Relaxed surfaces of BaTe3La3Sb (P4/mmm)

Miller indices refer to the conventional cell with roughly a = 4.7 Å, c = 13.3 Å. A slab's termination, or an adsorbate's site, needn't be the most stable one. Unless it was free, the lattice is the bulk crystal's, which may come from another functional.

A (001) slab with BaTe beyond the crystal's formula (Ba2La3SbTe4), relaxed in r2SCAN:
10
Lattice="4.6901 0 0 0 4.6901 0 0 0 29.0986" pbc="T T F"
Ba 0 0 7.914
Te 2.345 2.345 7.963
Te 0 0 11.28
La 2.345 2.345 11.376
La 0 0 14.549
Sb 2.345 2.345 14.549
La 2.345 2.345 17.723
Te 0 0 17.819
Te 2.345 2.345 21.135
Ba 0 0 21.184

A (001) slab with BaLa2Te3 beyond the crystal's formula (Ba2La5SbTe6), relaxed in r2SCAN:
14
Lattice="4.6901 0 0 0 4.6901 0 0 0 36.0163" pbc="T T F"
Te 0 0 7.834
La 2.345 2.345 8.268
Ba 0 0 11.335
Te 2.345 2.345 11.446
Te 0 0 14.762
La 2.345 2.345 14.789
La 0 0 18.008
Sb 2.345 2.345 18.008
La 2.345 2.345 21.227
Te 0 0 21.254
Te 2.345 2.345 24.57
Ba 0 0 24.681
La 2.345 2.345 27.748
Te 0 0 28.182

A (001) slab with La3SbTe2 beyond the crystal's formula (BaLa6Sb2Te5), relaxed in r2SCAN:
14
Lattice="4.6901 0 0 0 4.6901 0 0 0 35.5977" pbc="T T F"
Te 0 0 7.75
La 2.345 2.345 8.128
La 0 0 11.115
Sb 2.345 2.345 11.202
Te 0 0 14.388
La 2.345 2.345 14.359
Ba 0 0 17.799
Te 2.345 2.345 17.799
Te 0 0 21.21
La 2.345 2.345 21.239
Sb 2.345 2.345 24.395
La 0 0 24.483
La 2.345 2.345 27.47
Te 0 0 27.848
